Relaxed structures: Pmmn Cu3Al(001) on Fm-3m Cu(111)

1 cell of Cu3Al(001) on 4 of Cu(111), with [100] along [1-21]; the film is strained by +4.7% and −0.9% in the plane and −0.7% along its normal. The learned potential PET-MAD placed the film on the substrate, for up to three pairs of terminations. DFT then relaxed up to 6 Å on each side of the interface, with the rest of the substrate held and the rest of the film rigid, and the same atoms of each slab alone.

The interface (6 Al and 42 Cu atoms), relaxed in r2SCAN+rVV10:
48
Lattice="0 4.3716 0 -5.0479 0 0 0 0 38.4" pbc="T T F"
Cu -3.785 0.724 7.465
Cu -1.261 0.724 7.465
Cu -5.047 2.909 7.465
Cu -2.523 2.909 7.465
Cu -2.524 1.452 9.492
Cu 0 1.452 9.492
Cu -3.786 3.638 9.492
Cu -1.262 3.638 9.492
Cu -5.043 0.002 11.525
Cu -2.519 0.002 11.525
Cu -3.781 2.188 11.525
Cu -1.257 2.188 11.525
Cu -3.785 0.732 13.569
Cu -1.261 0.734 13.564
Cu -5.043 2.925 13.584
Cu -2.526 2.925 13.584
Cu -2.525 1.439 15.606
Cu -0.003 1.439 15.606
Cu -1.264 3.647 15.641
Cu -3.787 3.648 15.659
Cu -3.792 2.147 17.615
Cu -1.268 2.155 17.61
Cu -2.521 0.014 17.748
Cu -0.013 0.014 17.748
Cu -2.526 2.773 19.601
Cu -0.015 2.773 19.601
Al -3.794 0.588 20.025
Cu -1.27 0.585 20.004
Cu -3.795 2.685 21.695
Al -1.271 2.679 21.704
Cu -2.532 0.493 22.304
Cu -0.01 0.493 22.304
Cu -2.541 2.687 23.828
Cu -0.002 2.687 23.828
Al -3.796 0.501 24.549
Cu -1.272 0.501 24.537
Cu -3.796 2.687 26
Al -1.271 2.686 25.988
Cu -2.53 0.5 26.724
Cu -0.012 0.5 26.724
Cu -2.523 2.685 28.206
Cu -0.017 2.684 28.206
Al -3.796 0.5 28.889
Cu -1.271 0.497 28.873
Cu -3.792 2.682 30.443
Al -1.268 2.682 30.54
Cu -2.535 0.495 31.009
Cu -0.001 0.495 31.01

The strained slab of Pmmn Cu3Al(001) alone (6 Al and 18 Cu atoms), relaxed in r2SCAN+rVV10:
24
Lattice="0 4.3716 0 -5.0479 0 0 0 0 25.6" pbc="T T F"
Cu -2.532 2.677 7.036
Cu -0.03 2.677 7.036
Al -3.805 0.491 7.531
Cu -1.282 0.491 7.616
Cu -3.805 2.677 9.173
Al -1.281 2.678 9.152
Cu -2.548 0.493 9.851
Cu -0.015 0.492 9.851
Cu -2.547 2.68 11.333
Cu -0.015 2.68 11.333
Al -3.805 0.495 12.081
Cu -1.282 0.495 12.069
Cu -3.805 2.68 13.532
Al -1.28 2.68 13.52
Cu -2.539 0.493 14.256
Cu -0.021 0.493 14.256
Cu -2.532 2.679 15.739
Cu -0.026 2.678 15.738
Al -3.805 0.494 16.421
Cu -1.28 0.491 16.405
Cu -3.801 2.675 17.975
Al -1.277 2.676 18.072
Cu -2.545 0.489 18.541
Cu -0.01 0.489 18.542

The interface (6 Al and 42 Cu atoms), relaxed in r2SCAN+rVV10:
48
Lattice="0 4.3716 0 -5.0479 0 0 0 0 38.4" pbc="T T F"
Cu -3.785 0.724 7.461
Cu -1.261 0.724 7.461
Cu -5.047 2.909 7.461
Cu -2.523 2.909 7.461
Cu -2.524 1.452 9.488
Cu 0 1.452 9.488
Cu -3.786 3.638 9.488
Cu -1.262 3.638 9.488
Cu -5.043 0.002 11.521
Cu -2.519 0.002 11.521
Cu -3.781 2.188 11.521
Cu -1.257 2.188 11.521
Cu -3.781 0.722 13.571
Cu -1.259 0.723 13.571
Cu -5.044 2.914 13.573
Cu -2.521 2.911 13.579
Cu -5.045 1.425 15.608
Cu -2.521 1.419 15.62
Cu -3.782 3.616 15.639
Cu -1.261 3.616 15.639
Cu -3.785 2.137 17.653
Cu -1.261 2.137 17.653
Cu -5.046 4.357 17.699
Cu -2.522 4.353 17.713
Cu -2.523 2.838 19.672
Al 0 2.844 19.687
Cu -3.779 0.701 19.854
Cu -1.268 0.701 19.854
Cu -3.781 3.417 21.706
Cu -1.267 3.417 21.706
Cu 0 1.228 22.148
Al -2.524 1.227 22.184
Cu -2.524 3.348 23.801
Al 0 3.34 23.801
Cu -3.79 1.151 24.481
Cu -1.259 1.153 24.482
Cu -3.783 3.339 25.917
Cu -1.265 3.337 25.917
Al -2.525 1.153 26.644
Cu -0.001 1.151 26.645
Cu -2.524 3.335 28.149
Al 0 3.335 28.129
Cu -3.787 1.149 28.815
Cu -1.26 1.147 28.814
Cu -3.785 3.334 30.373
Cu -1.256 3.334 30.374
Cu -5.047 1.148 30.94
Al -2.523 1.15 30.99

The strained slab of Pmmn Cu3Al(001) alone (6 Al and 18 Cu atoms), relaxed in r2SCAN+rVV10:
24
Lattice="0 4.3716 0 -5.0479 0 0 0 0 25.6" pbc="T T F"
Al -0.003 3.258 7.01
Cu -2.526 3.255 7.061
Cu -3.783 1.071 7.624
Cu -1.265 1.071 7.625
Cu -3.788 3.257 9.185
Cu -1.266 3.257 9.185
Cu -0.003 1.072 9.849
Al -2.527 1.073 9.868
Cu -2.528 3.26 11.353
Al -0.004 3.261 11.353
Cu -3.792 1.074 12.082
Cu -1.262 1.076 12.082
Cu -3.785 3.262 13.517
Cu -1.268 3.26 13.517
Al -2.528 1.076 14.244
Cu -0.003 1.073 14.246
Cu -2.527 3.258 15.749
Al -0.003 3.258 15.729
Cu -3.789 1.071 16.415
Cu -1.263 1.07 16.414
Cu -3.788 3.257 17.973
Cu -1.259 3.257 17.975
Cu -0.002 1.071 18.54
Al -2.526 1.073 18.59
